Relaxed structures from a DFT study of the perfect screw dislocation in Si (Fd-3m)

They can include metastable forms and reference structures, such as a clean host or a free molecule. Learned potentials proposed many of the starting structures, and made any amorphous part.

A clean dipole's atoms and cell (Si576), relaxed in r2SCAN:
576
Lattice="20.3952 -18.8697 2.1992 19.8429 18.8697 -1.8603 0 0 15.3992" pbc="T T T"
Si 28.908 9.814 -0.75
Si 13.265 8.96 -0.659
Si 13.24 6.599 -0.584
Si 26.672 9.075 -0.551
Si 15.493 9.76 -0.472
Si 15.498 12.122 -0.464
Si 19.986 9.042 -0.362
Si 22.208 9.848 -0.387
Si 22.197 12.206 -0.365
Si 17.718 12.927 -0.362
Si 24.422 13.012 -0.435
Si 17.793 5.868 -0.298
Si 24.462 5.928 -0.337
Si 20.006 6.686 -0.279
Si 17.698 15.285 -0.257
Si 24.486 3.575 -0.168
Si 19.911 16.1 -0.22
Si 5.606 0.435 0.045
Si 22.275 2.766 -0.047
Si 17.935 3.524 -0.017
Si 19.85 18.455 -0.01
Si 15.768 2.704 0.058
Si 20.126 -0.409 0.241
Si 22.33 0.412 0.174
Si 5.511 2.788 0.222
Si 15.801 0.337 0.281
Si 39.109 0.374 0.314
Si 7.75 3.55 0.398
Si 20.185 -2.761 0.49
Si 13.674 -0.591 0.451
Si 28.823 0.532 0.532
Si 24.677 -3.501 0.621
Si 7.681 5.916 0.558
Si 13.558 -2.912 0.656
Si 34.564 3.463 0.655
Si 11.327 -3.705 0.824
Si 26.898 -2.691 0.764
Si 32.344 2.643 0.766
Si 9.917 6.648 0.751
Si 9.918 9.026 0.82
Si 11.318 -6.026 0.891
Si 29.172 -6.637 1.049
Si 30.043 6.669 1.073
Si 30.041 9.029 1.133
Si 9.064 -6.695 1.169
Si 12.144 9.76 1.206
Si 6.777 -2.671 1.444
Si 14.41 5.824 1.445
Si 27.79 6.005 1.38
Si 25.562 9.852 1.415
Si 14.373 12.908 1.44
Si 31.395 -5.904 1.456
Si 4.554 -3.492 1.542
Si 27.793 3.685 1.477
Si 16.626 8.995 1.483
Si 23.332 9.068 1.53
Si 25.556 12.218 1.45
Si 31.394 -3.529 1.551
Si 12.457 2.591 1.612
Si 16.634 6.637 1.574
Si 23.348 6.711 1.593
Si 18.849 9.802 1.552
Si 18.839 12.159 1.566
Si 21.059 12.965 1.575
Si 21.13 5.902 1.664
Si 21.03 15.32 1.685
Si 33.627 -2.812 1.827
Si 10.339 -0.546 1.76
Si 25.611 2.795 1.757
Si 2.199 0.405 1.877
Si 14.585 3.492 1.903
Si 21.179 3.549 1.88
Si 6.689 -0.332 2.007
Si 18.976 2.73 1.962
Si 33.517 -0.466 2.087
Si 25.539 0.436 2.073
Si 4.327 3.579 2.129
Si 23.376 -0.383 2.155
Si 12.47 0.304 2.228
Si 35.743 0.35 2.201
Si 19.046 0.374 2.173
Si 16.843 -0.445 2.252
Si 19.183 -16.141 2.388
Si 21.385 -15.321 2.393
Si 21.312 -3.548 2.442
Si 16.865 -2.8 2.449
Si 21.376 -12.964 2.526
Si 23.521 -2.725 2.483
Si 35.693 2.696 2.535
Si 8.754 2.902 2.465
Si 16.913 -12.238 2.571
Si 23.59 -12.149 2.582
Si 16.903 -9.879 2.626
Si 23.588 -9.79 2.631
Si 19.124 -9.071 2.586
Si 19.116 -6.714 2.559
Si 21.335 -5.903 2.564
Si 14.655 -3.619 2.595
Si 14.688 -13.041 2.653
Si 25.815 -6.613 2.717
Si 14.658 -5.969 2.665
Si 10.173 -2.767 2.684
Si 12.434 -9.098 2.8
Si 25.803 -8.968 2.754
Si 12.431 -6.747 2.81
Si 28.072 -3.472 2.811
Si 31.191 3.477 2.805
Si 11.016 5.995 2.792
Si 28.049 -5.831 2.906
Si 8.707 0.603 2.927
Si 31.18 5.844 2.928
Si 7.947 -5.871 3.15
Si 28.845 0.561 3.054
Si 10.902 3.684 3.077
Si 28.913 9.832 3.105
Si 7.952 -3.498 3.243
Si 13.273 8.989 3.204
Si 28.942 2.867 3.323
Si 13.267 6.621 3.295
Si 26.681 9.077 3.326
Si 32.55 -6.756 3.39
Si 26.69 6.719 3.362
Si 15.501 9.773 3.382
Si 15.494 12.132 3.387
Si 24.417 12.999 3.405
Si 30.284 -2.771 3.489
Si 3.398 -2.732 3.513
Si 17.771 5.858 3.544
Si 24.467 5.934 3.521
Si 19.977 9.03 3.485
Si 22.201 9.837 3.461
Si 22.193 12.196 3.482
Si 17.715 12.937 3.49
Si 19.992 6.673 3.565
Si 17.691 15.295 3.597
Si 19.905 16.105 3.635
Si 24.512 3.581 3.683
Si 34.758 -3.603 3.752
Si 3.246 -0.388 3.8
Si 22.313 2.766 3.808
Si 17.8 3.511 3.844
Si 36.972 -2.798 3.875
Si 26.806 -0.335 3.947
Si 5.413 0.426 3.87
Si 15.573 2.689 3.935
Si 19.828 18.458 3.864
Si 20.154 -0.414 4.118
Si 36.92 -0.442 4.08
Si 15.659 0.339 4.131
Si 32.541 0.347 4.13
Si 22.339 0.415 4.073
Si 39.129 0.373 4.137
Si 5.368 2.795 4.064
Si 7.499 3.722 4.247
Si 22.522 -16.109 4.276
Si 18.066 -15.362 4.349
Si 20.201 -2.767 4.345
Si 13.422 -0.42 4.294
Si 17.989 -3.585 4.378
Si 30.417 -0.549 4.396
Si 7.626 6.045 4.416
Si 18.037 -13.004 4.478
Si 24.716 -12.935 4.498
Si 20.257 -12.193 4.464
Si 20.248 -9.835 4.513
Si 22.469 -9.022 4.547
Si 22.465 -6.662 4.513
Si 18.001 -5.941 4.481
Si 24.667 -3.484 4.469
Si 13.502 -2.784 4.494
Si 34.553 3.481 4.516
Si 13.567 -12.256 4.62
Si 26.929 -12.123 4.639
Si 15.786 -9.111 4.572
Si 15.787 -6.76 4.56
Si 24.686 -5.846 4.603
Si 11.269 -3.525 4.645
Si 26.886 -2.658 4.592
Si 32.333 2.675 4.644
Si 9.86 6.831 4.631
Si 13.56 -9.901 4.682
Si 26.93 -9.771 4.686
Si 11.284 -5.904 4.73
Si 9.884 9.15 4.683
Si 29.163 -9.014 4.885
Si 29.179 -6.66 4.877
Si 30.048 6.651 4.914
Si 9.063 -6.672 5.026
Si 30.039 9.016 4.977
Si 12.138 9.791 5.077
Si 27.831 5.886 5.246
Si 31.434 -6.022 5.287
Si 6.784 -2.704 5.266
Si 14.419 5.79 5.317
Si 16.626 8.985 5.335
Si 25.547 9.874 5.262
Si 25.542 12.229 5.303
Si 14.377 12.915 5.3
Si 31.452 -3.704 5.362
Si 4.558 -3.511 5.38
Si 8.725 0.539 5.446
Si 27.852 3.512 5.368
Si 16.641 6.621 5.43
Si 23.338 6.712 5.442
Si 23.327 9.069 5.379
Si 18.85 9.798 5.401
Si 18.843 12.158 5.412
Si 21.066 12.969 5.423
Si 21.12 5.906 5.509
Si 21.042 15.328 5.53
Si 25.622 2.791 5.617
Si 10.841 3.669 5.594
Si 33.64 -2.822 5.675
Si 6.598 -0.367 5.716
Si 21.181 3.553 5.699
Si 2.194 0.405 5.776
Si 18.984 2.729 5.759
Si 25.73 0.447 5.893
Si 14.493 3.457 5.892
Si 16.827 -0.452 6.05
Si 33.705 -0.461 5.969
Si 23.507 -0.373 5.999
Si 19.016 0.374 5.989
Si 8.699 2.831 6.035
Si 4.332 3.576 6.034
Si 35.872 0.35 6.059
Si 19.21 -16.143 6.232
Si 21.424 -15.331 6.241
Si 21.323 -3.537 6.301
Si 16.858 -2.804 6.279
Si 23.538 -2.715 6.344
Si 21.387 -12.973 6.373
Si 16.913 -12.229 6.429
Si 23.604 -12.163 6.43
Si 19.125 -9.063 6.44
Si 19.12 -6.706 6.415
Si 21.34 -5.893 6.418
Si 14.645 -3.618 6.39
Si 12.428 0.226 6.358
Si 35.711 2.694 6.372
Si 14.69 -13.029 6.514
Si 16.904 -9.872 6.486
Si 23.595 -9.804 6.479
Si 14.655 -5.971 6.477
Si 11.017 5.892 6.501
Si 12.429 -9.1 6.623
Si 25.818 -9.006 6.601
Si 12.424 -6.741 6.612
Si 25.814 -6.645 6.562
Si 28.044 -3.496 6.631
Si 28.042 -5.862 6.744
Si 10.178 -2.866 6.673
Si 31.165 3.477 6.684
Si 12.466 2.529 6.795
Si 31.164 5.849 6.786
Si 10.275 -0.552 6.941
Si 30.401 -0.585 6.918
Si 28.908 9.814 6.949
Si 7.93 -5.868 7.007
Si 13.265 8.96 7.041
Si 7.924 -3.5 7.12
Si 13.24 6.599 7.115
Si 26.672 9.075 7.148
Si 30.292 -2.89 7.196
Si 26.677 6.726 7.164
Si 15.493 9.76 7.227
Si 15.498 12.122 7.236
Si 32.547 -6.725 7.286
Si 28.958 2.754 7.315
Si 19.986 9.042 7.337
Si 22.208 9.848 7.313
Si 22.197 12.206 7.335
Si 17.718 12.927 7.337
Si 24.422 13.012 7.265
Si 3.421 -2.73 7.356
Si 17.793 5.868 7.401
Si 24.462 5.928 7.362
Si 20.006 6.686 7.421
Si 17.698 15.285 7.443
Si 24.486 3.574 7.532
Si 19.911 16.1 7.48
Si 34.756 -3.6 7.607
Si 36.967 -2.795 7.736
Si 3.375 -0.381 7.655
Si 5.605 0.435 7.745
Si 22.275 2.766 7.652
Si 17.935 3.524 7.683
Si 19.85 18.455 7.69
Si 32.434 0.313 7.835
Si 15.768 2.704 7.758
Si 20.126 -0.409 7.94
Si 26.705 -0.368 7.938
Si 22.33 0.412 7.874
Si 5.511 2.788 7.922
Si 36.918 -0.443 7.979
Si 15.801 0.337 7.981
Si 39.109 0.374 8.013
Si 7.75 3.55 8.098
Si 22.521 -16.108 8.165
Si 18.077 -15.359 8.186
Si 17.972 -3.576 8.225
Si 20.185 -2.761 8.19
Si 13.674 -0.591 8.151
Si 28.823 0.532 8.232
Si 18.046 -13.005 8.324
Si 20.262 -12.193 8.307
Si 17.99 -5.933 8.331
Si 24.677 -3.501 8.321
Si 7.681 5.916 8.258
Si 24.715 -12.934 8.367
Si 20.251 -9.837 8.358
Si 15.775 -9.091 8.423
Si 22.47 -9.026 8.39
Si 15.767 -6.73 8.41
Si 22.466 -6.669 8.36
Si 24.686 -5.857 8.448
Si 13.558 -2.912 8.355
Si 34.564 3.463 8.354
Si 13.554 -12.242 8.475
Si 26.925 -12.115 8.543
Si 13.546 -9.876 8.532
Si 11.327 -3.705 8.524
Si 26.898 -2.691 8.464
Si 32.344 2.643 8.465
Si 9.917 6.648 8.451
Si 9.918 9.026 8.519
Si 26.932 -9.762 8.574
Si 11.318 -6.026 8.59
Si 29.172 -6.637 8.748
Si 29.162 -8.991 8.782
Si 30.043 6.669 8.772
Si 30.041 9.029 8.833
Si 9.064 -6.695 8.868
Si 12.144 9.76 8.906
Si 6.777 -2.671 9.144
Si 14.41 5.824 9.145
Si 27.79 6.005 9.08
Si 25.562 9.852 9.114
Si 14.373 12.908 9.14
Si 31.395 -5.904 9.155
Si 4.554 -3.492 9.242
Si 27.793 3.685 9.176
Si 16.626 8.995 9.182
Si 23.332 9.068 9.23
Si 25.556 12.218 9.15
Si 31.394 -3.529 9.25
Si 12.457 2.591 9.311
Si 16.634 6.637 9.274
Si 23.348 6.711 9.293
Si 18.849 9.802 9.251
Si 18.839 12.159 9.265
Si 21.059 12.965 9.275
Si 21.13 5.902 9.364
Si 21.03 15.32 9.384
Si 33.627 -2.812 9.527
Si 10.339 -0.546 9.46
Si 25.611 2.795 9.457
Si 2.199 0.405 9.576
Si 14.585 3.492 9.602
Si 21.179 3.549 9.579
Si 6.689 -0.332 9.707
Si 18.976 2.73 9.661
Si 33.517 -0.466 9.787
Si 25.539 0.436 9.772
Si 4.327 3.579 9.829
Si 23.376 -0.383 9.854
Si 12.47 0.304 9.927
Si 35.743 0.35 9.9
Si 19.046 0.374 9.873
Si 16.843 -0.445 9.951
Si 19.183 -16.141 10.087
Si 21.385 -15.321 10.092
Si 21.312 -3.548 10.142
Si 16.865 -2.8 10.149
Si 21.376 -12.964 10.226
Si 23.521 -2.725 10.183
Si 35.693 2.696 10.235
Si 8.754 2.903 10.165
Si 16.913 -12.238 10.271
Si 23.591 -12.149 10.282
Si 16.903 -9.879 10.326
Si 23.588 -9.79 10.33
Si 19.124 -9.071 10.285
Si 19.116 -6.714 10.258
Si 21.335 -5.903 10.263
Si 14.655 -3.619 10.294
Si 14.688 -13.041 10.352
Si 25.815 -6.613 10.417
Si 14.658 -5.969 10.364
Si 10.173 -2.767 10.383
Si 12.434 -9.098 10.5
Si 25.803 -8.968 10.453
Si 12.431 -6.747 10.51
Si 28.072 -3.472 10.51
Si 31.191 3.477 10.505
Si 11.016 5.995 10.492
Si 28.049 -5.831 10.605
Si 8.707 0.603 10.626
Si 31.18 5.844 10.627
Si 7.947 -5.871 10.849
Si 28.845 0.561 10.754
Si 10.902 3.684 10.776
Si 28.913 9.832 10.805
Si 7.953 -3.498 10.942
Si 13.273 8.989 10.903
Si 28.942 2.867 11.022
Si 13.267 6.621 10.995
Si 26.681 9.077 11.025
Si 32.55 -6.756 11.09
Si 26.69 6.719 11.061
Si 15.501 9.773 11.081
Si 15.494 12.132 11.087
Si 24.417 12.999 11.104
Si 30.284 -2.771 11.189
Si 3.398 -2.732 11.213
Si 17.771 5.858 11.243
Si 24.467 5.934 11.221
Si 19.977 9.03 11.185
Si 22.201 9.837 11.161
Si 22.193 12.196 11.182
Si 17.715 12.937 11.189
Si 19.992 6.673 11.265
Si 17.691 15.295 11.297
Si 19.905 16.105 11.335
Si 24.512 3.581 11.383
Si 34.758 -3.603 11.451
Si 3.246 -0.388 11.5
Si 22.313 2.766 11.507
Si 17.8 3.511 11.544
Si 36.972 -2.798 11.575
Si 26.806 -0.335 11.647
Si 5.413 0.426 11.57
Si 15.573 2.689 11.634
Si 19.828 18.458 11.564
Si 20.154 -0.414 11.818
Si 36.92 -0.442 11.779
Si 15.66 0.339 11.83
Si 32.541 0.347 11.83
Si 22.339 0.415 11.772
Si 39.129 0.373 11.837
Si 5.368 2.795 11.764
Si 7.499 3.722 11.947
Si 22.522 -16.109 11.976
Si 18.066 -15.362 12.048
Si 20.201 -2.767 12.044
Si 13.423 -0.42 11.993
Si 17.989 -3.585 12.077
Si 30.417 -0.549 12.096
Si 7.626 6.045 12.115
Si 18.037 -13.004 12.178
Si 24.716 -12.935 12.198
Si 20.257 -12.193 12.163
Si 20.248 -9.835 12.212
Si 22.469 -9.022 12.246
Si 22.465 -6.662 12.212
Si 18.001 -5.941 12.181
Si 24.667 -3.484 12.168
Si 13.502 -2.784 12.194
Si 34.553 3.481 12.215
Si 13.567 -12.256 12.32
Si 26.929 -12.123 12.339
Si 15.786 -9.111 12.271
Si 15.787 -6.76 12.26
Si 24.686 -5.846 12.303
Si 11.269 -3.525 12.344
Si 26.886 -2.658 12.292
Si 32.333 2.675 12.343
Si 9.86 6.831 12.33
Si 13.56 -9.901 12.382
Si 26.93 -9.771 12.385
Si 11.284 -5.904 12.429
Si 9.884 9.15 12.383
Si 29.163 -9.014 12.584
Si 29.179 -6.66 12.576
Si 30.048 6.651 12.614
Si 9.063 -6.672 12.726
Si 30.039 9.016 12.676
Si 12.138 9.791 12.776
Si 27.831 5.886 12.946
Si 31.434 -6.022 12.987
Si 6.784 -2.704 12.966
Si 14.419 5.79 13.017
Si 16.626 8.985 13.034
Si 25.547 9.874 12.961
Si 25.541 12.229 13.003
Si 14.377 12.915 12.999
Si 31.452 -3.704 13.061
Si 4.558 -3.511 13.08
Si 8.725 0.539 13.145
Si 27.852 3.512 13.068
Si 16.641 6.621 13.13
Si 23.338 6.712 13.141
Si 23.327 9.069 13.079
Si 18.85 9.798 13.101
Si 18.843 12.158 13.111
Si 21.066 12.969 13.122
Si 21.12 5.906 13.209
Si 21.042 15.328 13.229
Si 25.622 2.791 13.317
Si 10.841 3.669 13.294
Si 33.64 -2.822 13.375
Si 6.598 -0.367 13.415
Si 21.181 3.553 13.399
Si 2.194 0.405 13.475
Si 18.984 2.729 13.459
Si 25.73 0.447 13.593
Si 14.493 3.457 13.591
Si 16.827 -0.452 13.749
Si 33.705 -0.461 13.668
Si 23.507 -0.373 13.698
Si 19.016 0.374 13.688
Si 8.699 2.831 13.735
Si 4.332 3.576 13.734
Si 35.872 0.35 13.759
Si 19.21 -16.143 13.931
Si 21.424 -15.331 13.94
Si 21.323 -3.537 14.001
Si 16.858 -2.804 13.979
Si 23.538 -2.715 14.043
Si 21.387 -12.973 14.073
Si 16.913 -12.229 14.129
Si 23.604 -12.163 14.13
Si 19.125 -9.063 14.139
Si 19.12 -6.706 14.114
Si 21.34 -5.893 14.118
Si 14.645 -3.618 14.09
Si 12.428 0.226 14.057
Si 35.711 2.694 14.072
Si 14.69 -13.029 14.214
Si 16.904 -9.872 14.185
Si 23.595 -9.804 14.179
Si 14.655 -5.971 14.177
Si 11.017 5.892 14.201
Si 12.429 -9.1 14.322
Si 25.818 -9.006 14.301
Si 12.424 -6.741 14.311
Si 25.814 -6.644 14.262
Si 28.044 -3.496 14.331
Si 28.042 -5.862 14.444
Si 10.178 -2.866 14.373
Si 31.165 3.477 14.383
Si 12.466 2.529 14.494
Si 31.164 5.849 14.486
Si 10.275 -0.552 14.641
Si 30.401 -0.585 14.618
Si 7.93 -5.868 14.707
Si 7.924 -3.5 14.82
Si 30.292 -2.89 14.896
Si 26.677 6.726 14.863
Si 32.547 -6.725 14.985
Si 28.958 2.754 15.014
Si 3.421 -2.73 15.055
Si 34.756 -3.6 15.307
Si 36.967 -2.795 15.435
Si 3.375 -0.381 15.355
Si 32.434 0.313 15.535
Si 26.705 -0.369 15.637
Si 36.918 -0.443 15.678
Si 22.521 -16.108 15.865
Si 18.077 -15.359 15.886
Si 17.972 -3.576 15.925
Si 18.046 -13.005 16.024
Si 20.262 -12.193 16.007
Si 17.99 -5.933 16.031
Si 24.715 -12.934 16.067
Si 20.251 -9.837 16.058
Si 15.775 -9.091 16.122
Si 22.47 -9.026 16.09
Si 15.767 -6.73 16.109
Si 22.466 -6.669 16.06
Si 24.686 -5.857 16.148
Si 13.554 -12.242 16.174
Si 26.925 -12.115 16.243
Si 13.546 -9.876 16.231
Si 26.932 -9.762 16.273
Si 29.162 -8.99 16.482
